Relaxed structures from a DFT study of PH3 adsorbed on fluorinated α-Al2O3(0001), with 15.3 bridging F per nm²

They can include metastable forms and reference structures, such as a clean host or a free molecule. Learned potentials proposed many of the starting structures, and made any amorphous part.

A slab (Al42F42H3O42P), relaxed in r2SCAN+rVV10 with the first 28 atoms held:
130
Lattice="12.5758 0 0 -6.2879 10.891 0 0 0 23" pbc="T T F"
F 10.91 0.639 5
F 1.387 1.123 5.001
F 3.873 1.349 5.001
F 6.419 2.195 5.001
F 9.472 2.679 5
F -0.618 2.905 5
F 1.928 3.751 5
F 4.981 4.235 5
F 7.466 4.461 5
F -2.563 5.307 5
F 0.489 5.791 5
F 2.975 6.017 5
F 5.521 6.863 5
F -4.002 7.347 5
F -1.516 7.573 5
F 1.03 8.419 5.001
F 4.082 8.903 5
F 6.568 9.129 5
F -3.462 9.975 5
F -0.409 10.459 5
F 2.077 10.684 5
Al 5.391 1.038 5.824
Al 0.899 2.593 5.824
Al 8.984 4.149 5.824
Al 4.492 5.705 5.824
Al 0.001 7.261 5.824
Al -4.49 8.817 5.824
Al 3.594 10.373 5.824
Al 2.696 0.519 6.153
Al 10.78 2.075 6.152
Al 6.289 3.631 6.153
Al 1.797 5.186 6.152
Al -2.694 6.742 6.152
Al 5.39 8.298 6.152
Al 0.899 9.854 6.153
O 4.28 0.076 7.066
O 6.779 0.556 7.066
O 9.605 0.924 7.066
O -0.212 1.632 7.066
O 2.287 2.112 7.066
O 5.114 2.48 7.066
O 7.873 3.188 7.066
O 10.371 3.668 7.066
O 0.622 4.036 7.066
O 3.381 4.744 7.066
O 5.88 5.224 7.066
O 8.706 5.592 7.066
O -1.11 6.3 7.066
O 1.389 6.78 7.066
O 4.215 7.147 7.066
O 6.975 7.856 7.065
O -3.103 8.335 7.065
O -0.276 8.703 7.066
O 2.483 9.412 7.066
O 4.982 9.892 7.066
O -4.768 10.259 7.066
Al 0.001 0 7.882
Al 8.086 1.556 7.881
Al 3.594 3.112 7.88
Al -0.898 4.668 7.881
Al 7.187 6.224 7.88
Al 2.696 7.78 7.881
Al -1.796 9.335 7.88
Al 5.392 1.037 8.425
Al 0.898 2.594 8.425
Al 8.984 4.149 8.426
Al 4.492 5.705 8.426
Al 0.001 7.261 8.426
Al -4.491 8.817 8.425
Al 3.594 10.373 8.426
O 8.362 0.113 9.242
O 11.188 0.483 9.242
O 1.112 0.961 9.241
O 3.871 1.669 9.24
O 6.697 2.038 9.242
O 9.197 2.517 9.242
O -0.622 3.225 9.241
O 2.206 3.594 9.242
O 4.706 4.073 9.242
O 7.463 4.78 9.242
O -2.286 5.151 9.242
O 0.214 5.629 9.242
O 2.972 6.336 9.242
O 5.799 6.706 9.242
O 8.299 7.185 9.242
O -1.519 7.892 9.242
O 1.307 8.262 9.242
O 3.807 8.74 9.241
O 6.565 9.448 9.241
O -3.182 9.818 9.239
O -0.683 10.296 9.242
Al 2.697 0.519 10.156
Al 10.781 2.075 10.164
Al 6.289 3.63 10.163
Al 1.797 5.186 10.163
Al -2.694 6.742 10.162
Al 5.39 8.299 10.162
Al 0.9 9.854 10.163
Al -0.002 0.001 10.479
Al 8.086 1.556 10.477
Al 3.593 3.112 10.476
Al -0.898 4.668 10.476
Al 7.186 6.223 10.475
Al 2.696 7.779 10.476
Al -1.795 9.335 10.475
F 7.057 0.401 11.311
F 9.601 1.243 11.31
F -0.483 1.471 11.308
F 2.565 1.954 11.31
F 5.108 2.798 11.311
F 7.599 3.025 11.311
F -1.927 3.514 11.31
F 0.617 4.355 11.31
F 3.107 4.579 11.311
F 6.158 5.069 11.31
F 8.701 5.912 11.312
F -1.384 6.137 11.311
F 1.667 6.624 11.31
F 4.211 7.464 11.31
F 6.702 7.692 11.311
F -2.826 8.182 11.311
F -0.281 9.022 11.311
F 2.21 9.248 11.31
F 5.258 9.734 11.308
F -4.767 10.571 11.3
F -2.283 10.803 11.311
H -4.719 8.927 13.771
H -3.881 10.775 14.131
P -5.146 10.161 14.328
H -4.834 9.765 15.654

A slab (Al42F42H3O42P), relaxed in r2SCAN+rVV10 with the first 28 atoms held:
130
Lattice="12.5758 0 0 -6.2879 10.891 0 0 0 23" pbc="T T F"
F 10.91 0.639 5
F 1.387 1.123 5.001
F 3.873 1.349 5.001
F 6.419 2.195 5.001
F 9.472 2.679 5
F -0.618 2.905 5
F 1.928 3.751 5
F 4.981 4.235 5
F 7.466 4.461 5
F -2.563 5.307 5
F 0.489 5.791 5
F 2.975 6.017 5
F 5.521 6.863 5
F -4.002 7.347 5
F -1.516 7.573 5
F 1.03 8.419 5.001
F 4.082 8.903 5
F 6.568 9.129 5
F -3.462 9.975 5
F -0.409 10.459 5
F 2.077 10.684 5
Al 5.391 1.038 5.824
Al 0.899 2.593 5.824
Al 8.984 4.149 5.824
Al 4.492 5.705 5.824
Al 0.001 7.261 5.824
Al -4.49 8.817 5.824
Al 3.594 10.373 5.824
Al 2.696 0.519 6.153
Al 10.78 2.075 6.152
Al 6.289 3.631 6.152
Al 1.797 5.186 6.152
Al -2.694 6.742 6.152
Al 5.39 8.298 6.152
Al 0.899 9.854 6.153
O 4.28 0.076 7.066
O 6.779 0.556 7.066
O 9.605 0.924 7.066
O -0.212 1.632 7.066
O 2.287 2.112 7.066
O 5.114 2.48 7.066
O 7.873 3.188 7.066
O 10.371 3.668 7.066
O 0.622 4.036 7.066
O 3.381 4.744 7.066
O 5.88 5.224 7.066
O 8.707 5.591 7.065
O -1.11 6.3 7.066
O 1.389 6.779 7.066
O 4.215 7.148 7.066
O 6.975 7.856 7.065
O -3.103 8.335 7.066
O -0.276 8.703 7.066
O 2.483 9.412 7.066
O 4.982 9.892 7.065
O -4.768 10.259 7.066
Al 0.001 0 7.88
Al 8.085 1.556 7.881
Al 3.594 3.112 7.881
Al -0.898 4.668 7.881
Al 7.187 6.224 7.879
Al 2.695 7.779 7.881
Al -1.796 9.335 7.882
Al 5.391 1.037 8.425
Al 0.899 2.594 8.425
Al 8.983 4.149 8.425
Al 4.492 5.705 8.425
Al 0.001 7.261 8.426
Al -4.49 8.816 8.425
Al 3.593 10.373 8.425
O 8.362 0.113 9.242
O 11.188 0.482 9.242
O 1.112 0.961 9.241
O 3.87 1.67 9.24
O 6.697 2.038 9.241
O 9.197 2.517 9.242
O -0.621 3.224 9.242
O 2.205 3.595 9.241
O 4.706 4.073 9.242
O 7.463 4.78 9.241
O -2.286 5.15 9.242
O 0.214 5.629 9.242
O 2.972 6.336 9.242
O 5.799 6.706 9.241
O 8.298 7.184 9.241
O -1.519 7.892 9.242
O 1.308 8.262 9.241
O 3.808 8.741 9.242
O 6.565 9.447 9.241
O -3.184 9.818 9.241
O -0.684 10.296 9.242
Al 2.697 0.52 10.16
Al 10.78 2.075 10.163
Al 6.288 3.63 10.163
Al 1.797 5.187 10.163
Al -2.694 6.743 10.162
Al 5.39 8.298 10.162
Al 0.899 9.854 10.163
Al 0 0 10.473
Al 8.085 1.556 10.476
Al 3.593 3.112 10.476
Al -0.898 4.668 10.476
Al 7.187 6.222 10.474
Al 2.696 7.78 10.476
Al -1.796 9.337 10.48
F 7.057 0.401 11.31
F 9.6 1.243 11.311
F -0.484 1.467 11.311
F 2.563 1.957 11.309
F 5.108 2.798 11.31
F 7.599 3.025 11.31
F -1.926 3.512 11.311
F 0.617 4.354 11.311
F 3.108 4.58 11.311
F 6.158 5.069 11.31
F 8.701 5.911 11.311
F -1.384 6.136 11.311
F 1.667 6.625 11.31
F 4.211 7.466 11.31
F 6.701 7.69 11.31
F -2.828 8.18 11.308
F -0.28 9.021 11.31
F 2.211 9.248 11.31
F 5.263 9.735 11.312
F -4.772 10.576 11.306
F -2.281 10.809 11.306
H -4.846 8.659 13.602
H -5.137 10.601 14.215
P -4.106 9.631 14.323
H -4.574 9.169 15.581

A slab (Al42F42H3O42P), relaxed in r2SCAN+rVV10 with the first 28 atoms held:
130
Lattice="12.5758 0 0 -6.2879 10.891 0 0 0 23" pbc="T T F"
F 10.91 0.639 5
F 1.387 1.123 5.001
F 3.873 1.349 5.001
F 6.419 2.195 5.001
F 9.472 2.679 5
F -0.618 2.905 5
F 1.928 3.751 5
F 4.981 4.235 5
F 7.466 4.461 5
F -2.563 5.307 5
F 0.489 5.791 5
F 2.975 6.017 5
F 5.521 6.863 5
F -4.002 7.347 5
F -1.516 7.573 5
F 1.03 8.419 5.001
F 4.082 8.903 5
F 6.568 9.129 5
F -3.462 9.975 5
F -0.409 10.459 5
F 2.077 10.684 5
Al 5.391 1.038 5.824
Al 0.899 2.593 5.824
Al 8.984 4.149 5.824
Al 4.492 5.705 5.824
Al 0.001 7.261 5.824
Al -4.49 8.817 5.824
Al 3.594 10.373 5.824
Al 2.696 0.519 6.153
Al 10.78 2.075 6.152
Al 6.289 3.631 6.153
Al 1.797 5.186 6.152
Al -2.694 6.742 6.152
Al 5.39 8.298 6.152
Al 0.899 9.854 6.153
O 4.28 0.076 7.066
O 6.778 0.556 7.066
O 9.605 0.924 7.066
O -0.212 1.632 7.066
O 2.287 2.112 7.066
O 5.114 2.48 7.066
O 7.873 3.188 7.066
O 10.371 3.668 7.066
O 0.622 4.036 7.066
O 3.381 4.744 7.066
O 5.88 5.224 7.066
O 8.707 5.592 7.066
O -1.11 6.3 7.066
O 1.388 6.779 7.066
O 4.215 7.148 7.066
O 6.975 7.856 7.066
O -3.103 8.335 7.066
O -0.276 8.704 7.066
O 2.483 9.412 7.066
O 4.982 9.891 7.066
O -4.767 10.259 7.066
Al 0.001 0.001 7.88
Al 8.085 1.556 7.881
Al 3.594 3.112 7.881
Al -0.898 4.668 7.881
Al 7.187 6.223 7.881
Al 2.696 7.779 7.881
Al -1.796 9.335 7.881
Al 5.391 1.038 8.426
Al 0.899 2.594 8.426
Al 8.983 4.149 8.426
Al 4.492 5.705 8.426
Al 0.001 7.261 8.426
Al -4.491 8.816 8.425
Al 3.594 10.373 8.426
O 8.362 0.113 9.242
O 11.188 0.483 9.241
O 1.112 0.961 9.24
O 3.87 1.668 9.24
O 6.697 2.039 9.242
O 9.197 2.518 9.242
O -0.621 3.224 9.241
O 2.206 3.595 9.241
O 4.706 4.073 9.241
O 7.463 4.78 9.242
O -2.285 5.15 9.242
O 0.214 5.628 9.242
O 2.972 6.337 9.242
O 5.799 6.706 9.242
O 8.299 7.184 9.242
O -1.519 7.892 9.242
O 1.307 8.262 9.242
O 3.807 8.741 9.242
O 6.565 9.448 9.242
O -3.184 9.817 9.241
O -0.685 10.297 9.243
Al 2.695 0.517 10.158
Al 10.78 2.075 10.162
Al 6.289 3.631 10.164
Al 1.798 5.187 10.164
Al -2.694 6.742 10.163
Al 5.39 8.298 10.163
Al 0.899 9.854 10.164
Al 0.001 -0.001 10.475
Al 8.085 1.556 10.476
Al 3.595 3.115 10.476
Al -0.897 4.668 10.476
Al 7.187 6.224 10.476
Al 2.696 7.779 10.476
Al -1.796 9.336 10.477
F 7.056 0.402 11.311
F 9.601 1.243 11.311
F -0.483 1.469 11.31
F 2.559 1.957 11.301
F 5.108 2.797 11.31
F 7.6 3.025 11.311
F -1.924 3.512 11.311
F 0.618 4.351 11.311
F 3.108 4.582 11.309
F 6.158 5.069 11.31
F 8.702 5.91 11.31
F -1.383 6.136 11.311
F 1.666 6.625 11.31
F 4.21 7.466 11.31
F 6.702 7.692 11.31
F -2.825 8.181 11.311
F -0.282 9.023 11.312
F 2.21 9.248 11.311
F 5.26 9.737 11.311
F -4.772 10.579 11.31
F -2.285 10.805 11.311
H 0.735 1.979 13.794
H 2.387 0.752 13.865
P 2.02 2.016 14.395
H 1.551 1.457 15.613

A slab (Al42F42H3O42P), relaxed in r2SCAN+rVV10 with the first 28 atoms held:
130
Lattice="12.5758 0 0 -6.2879 10.891 0 0 0 23" pbc="T T F"
F 10.91 0.639 5
F 1.387 1.123 5.001
F 3.873 1.349 5.001
F 6.419 2.195 5.001
F 9.472 2.679 5
F -0.618 2.905 5
F 1.928 3.751 5
F 4.981 4.235 5
F 7.466 4.461 5
F -2.563 5.307 5
F 0.489 5.791 5
F 2.975 6.017 5
F 5.521 6.863 5
F -4.002 7.347 5
F -1.516 7.573 5
F 1.03 8.419 5.001
F 4.082 8.903 5
F 6.568 9.129 5
F -3.462 9.975 5
F -0.409 10.459 5
F 2.077 10.684 5
Al 5.391 1.038 5.824
Al 0.899 2.593 5.824
Al 8.984 4.149 5.824
Al 4.492 5.705 5.824
Al 0.001 7.261 5.824
Al -4.49 8.817 5.824
Al 3.594 10.373 5.824
Al 2.696 0.519 6.153
Al 10.78 2.075 6.152
Al 6.289 3.631 6.153
Al 1.797 5.186 6.152
Al -2.694 6.742 6.152
Al 5.39 8.298 6.152
Al 0.899 9.854 6.153
O 4.28 0.076 7.066
O 6.779 0.556 7.066
O 9.605 0.924 7.066
O -0.212 1.632 7.066
O 2.287 2.112 7.066
O 5.114 2.48 7.066
O 7.873 3.188 7.066
O 10.371 3.668 7.066
O 0.622 4.036 7.066
O 3.381 4.744 7.066
O 5.88 5.224 7.066
O 8.707 5.591 7.065
O -1.11 6.3 7.066
O 1.389 6.779 7.066
O 4.215 7.148 7.066
O 6.975 7.856 7.065
O -3.103 8.336 7.066
O -0.276 8.703 7.066
O 2.483 9.412 7.066
O 4.982 9.891 7.066
O -4.768 10.259 7.066
Al 0.001 0 7.88
Al 8.085 1.556 7.881
Al 3.594 3.112 7.881
Al -0.898 4.668 7.881
Al 7.187 6.224 7.88
Al 2.695 7.779 7.881
Al -1.795 9.335 7.883
Al 5.391 1.037 8.425
Al 0.899 2.594 8.425
Al 8.983 4.149 8.425
Al 4.492 5.705 8.426
Al 0.001 7.261 8.426
Al -4.49 8.816 8.425
Al 3.593 10.373 8.426
O 8.362 0.113 9.242
O 11.188 0.482 9.242
O 1.112 0.961 9.241
O 3.87 1.67 9.24
O 6.697 2.038 9.242
O 9.197 2.517 9.242
O -0.621 3.224 9.242
O 2.206 3.595 9.242
O 4.706 4.073 9.242
O 7.463 4.78 9.241
O -2.286 5.15 9.241
O 0.214 5.629 9.242
O 2.972 6.336 9.242
O 5.799 6.706 9.242
O 8.298 7.184 9.24
O -1.519 7.892 9.242
O 1.308 8.262 9.242
O 3.808 8.741 9.242
O 6.565 9.448 9.241
O -3.184 9.818 9.241
O -0.684 10.296 9.242
Al 2.697 0.52 10.158
Al 10.78 2.075 10.163
Al 6.288 3.63 10.163
Al 1.797 5.187 10.163
Al -2.694 6.742 10.162
Al 5.39 8.298 10.162
Al 0.898 9.854 10.164
Al 0 0.001 10.474
Al 8.085 1.556 10.476
Al 3.593 3.112 10.476
Al -0.898 4.668 10.476
Al 7.187 6.222 10.475
Al 2.696 7.78 10.476
Al -1.796 9.336 10.481
F 7.057 0.401 11.311
F 9.6 1.243 11.311
F -0.484 1.468 11.311
F 2.563 1.957 11.309
F 5.108 2.798 11.31
F 7.599 3.025 11.31
F -1.926 3.513 11.311
F 0.617 4.354 11.311
F 3.108 4.58 11.311
F 6.158 5.069 11.31
F 8.701 5.909 11.31
F -1.384 6.136 11.31
F 1.667 6.625 11.31
F 4.211 7.467 11.311
F 6.702 7.691 11.311
F -2.83 8.179 11.305
F -0.28 9.021 11.31
F 2.211 9.248 11.31
F 5.263 9.736 11.312
F -4.772 10.576 11.307
F -2.281 10.809 11.305
H -4.924 8.926 13.716
H 1.735 0.005 14.192
P -3.864 9.66 14.308
H -4.338 9.434 15.626
